Relaxed crystal structures

Sb3AsTe3 (R-3m), relaxed in r2SCAN:
{"group": "R-3m", "cell": {"a": 4.226, "c": 86.191}, "sites": [["Sb", "6c", 0, 0, 0.0277], ["Sb", "6c", 0, 0, 0.2531], ["Sb", "6c", 0, 0, 0.4604], ["As", "6c", 0, 0, 0.321], ["Te", "6c", 0, 0, 0.1036], ["Te", "6c", 0, 0, 0.1862], ["Te", "6c", 0, 0, 0.3934]]}

Sb3AsTe3 (R3m), relaxed in r2SCAN:
{"group": "R3m", "cell": {"a": 4.231, "c": 42.605}, "sites": [["Te", "3a", 0, 0, 0], ["Sb", "3a", 0, 0, 0.1523], ["Sb", "3a", 0, 0, 0.2854], ["Te", "3a", 0, 0, 0.421], ["Te", "3a", 0, 0, 0.5784], ["Sb", "3a", 0, 0, 0.7136], ["As", "3a", 0, 0, 0.8505]]}

Lu6Ge4O17 (P2/c), relaxed in r2SCAN:
{"group": "P2/c", "cell": {"a": 10.89, "b": 6.868, "c": 10.528, "beta": 111.58}, "sites": [["Lu", "4g", 0.073, 0.1617, 0.4266], ["Lu", "4g", 0.3304, 0.4053, 0.6946], ["Lu", "4g", 0.4515, 0.2533, 0.0256], ["Ge", "4g", 0.117, 0.3613, 0.8967], ["Ge", "4g", 0.2764, 0.0761, 0.229], ["O", "2e", 0, 0.5296, 0.25], ["O", "4g", 0.0549, 0.1558, 0.9488], ["O", "4g", 0.1286, 0.1426, 0.2482], ["O", "4g", 0.1461, 0.4477, 0.5128], ["O", "4g", 0.2573, 0.1122, 0.6119], ["O", "4g", 0.2597, 0.3239, 0.8623], ["O", "4g", 0.344, 0.2764, 0.1722], ["O", "4g", 0.4005, 0.0222, 0.3872], ["O", "4g", 0.4855, 0.4229, 0.6126]]}

Ag4HfTe4 (I-42m), relaxed in r2SCAN:
{"group": "I-42m", "cell": {"a": 6.495, "c": 12.968}, "sites": [["Ag", "4c", 0, 0.5, 0], ["Ag", "4e", 0, 0, 0.2443], ["Hf", "2a", 0, 0, 0], ["Te", "8i", 0.2476, 0.2476, 0.1229]]}

Ag4HfTe4 (Pbam), relaxed in r2SCAN:
{"group": "Pbam", "cell": {"a": 7.382, "b": 15.431, "c": 4.32}, "sites": [["Ag", "4g", 0.0825, 0.3266, 0], ["Ag", "4h", 0.1065, 0.5783, 0.5], ["Hf", "2a", 0, 0, 0], ["Te", "4g", 0.2098, 0.1578, 0], ["Te", "4h", 0.209, 0.9148, 0.5]]}

MgTe6O13 (R-3), relaxed in r2SCAN:
{"group": "R-3", "cell": {"a": 10.205, "c": 19.148}, "sites": [["Mg", "6c", 0, 0, 0.2434], ["Te", "18f", 0.0624, 0.2321, 0.9088], ["Te", "18f", 0.0832, 0.238, 0.4042], ["O", "6c", 0, 0, 0.412], ["O", "18f", 0.0021, 0.2524, 0.5528], ["O", "18f", 0.0516, 0.1921, 0.8136], ["O", "18f", 0.055, 0.183, 0.0693], ["O", "18f", 0.091, 0.8873, 0.307]]}
